Relaxed surfaces of Pt7Ni2Zn7Ga2 (Cmmm)

Miller indices refer to the conventional cell with roughly a = 12.1 Å, b = 12.2 Å, c = 3.3 Å. A slab's termination, or an adsorbate's site, needn't be the most stable one. Unless it was free, the lattice is the bulk crystal's, which may come from another functional.

A (221) slab (8 Ga, 8 Ni, 28 Pt and 28 Zn atoms), relaxed in r2SCAN with the first 30 atoms held:
72
Lattice="8.4103 0 0 -0.0017 10.9375 0 0 0 24.5316" pbc="T T F"
Pt 5.556 2.038 10.286
Pt 0.054 2.074 10.256
Ni 2.807 2.073 10.257
Ga 1.463 4.223 10.743
Zn 4.192 4.226 10.74
Zn 6.969 4.242 10.727
Pt 5.603 6.509 11.115
Pt 2.804 6.425 11.185
Pt -0.002 6.467 11.15
Zn 1.438 8.692 11.574
Zn 4.215 8.708 11.56
Ga 6.944 8.711 11.558
Pt 2.851 10.896 12.015
Ni 5.6 10.862 12.043
Pt 8.353 10.86 12.045
Zn 1.461 2.125 12.487
Zn 4.204 2.116 12.495
Zn 6.948 2.107 12.502
Pt 0.054 4.309 12.944
Ni 2.807 4.308 12.946
Pt 5.556 4.273 12.974
Ga 1.463 6.458 13.431
Zn 4.192 6.461 13.429
Zn 6.969 6.477 13.415
Pt -0.002 8.702 13.839
Pt 5.603 8.745 13.804
Pt 2.804 8.66 13.874
Zn 4.217 0.006 14.249
Ga 6.945 0.009 14.247
Zn 1.438 10.928 14.262
Zn 4.197 9.3 7.306
Zn 6.934 9.288 7.289
Zn 1.489 9.358 7.28
Pt 0.035 0.36 7.774
Pt 5.56 0.358 7.764
Zn 6.983 2.462 7.836
Ni 2.823 0.364 7.892
Ga 1.457 2.387 7.939
Zn 4.178 2.413 7.914
Pt 0.01 4.449 8.601
Pt 2.799 4.405 8.594
Pt 5.594 4.456 8.577
Zn 1.445 6.558 8.642
Ga 6.965 6.54 8.725
Zn 4.208 6.571 8.703
Pt 2.846 8.612 9.311
Ni 5.616 8.585 9.327
Pt 8.356 8.579 9.269
Zn 1.448 10.845 9.861
Zn 4.215 10.821 9.869
Zn 6.953 10.819 9.858
Pt 8.356 2.132 14.689
Pt 2.846 2.191 14.677
Ni 5.596 2.168 14.723
Zn 1.451 4.364 15.149
Zn 4.187 4.363 15.129
Zn 6.973 4.353 15.133
Ni 2.8 6.53 15.593
Pt 0.07 6.534 15.675
Pt 5.55 6.483 15.668
Ga 1.435 8.591 16.239
Zn 4.22 8.587 16.229
Zn 6.953 8.579 16.277
Pt 2.811 10.754 16.42
Pt 5.61 10.841 16.405
Pt 8.395 10.755 16.393
Zn 4.197 1.988 16.995
Ga 6.974 1.985 17
Zn 1.443 1.948 17.055
Ni 5.6 4.019 17.064
Pt 8.368 4.038 17.182
Pt 2.852 4.124 17.2
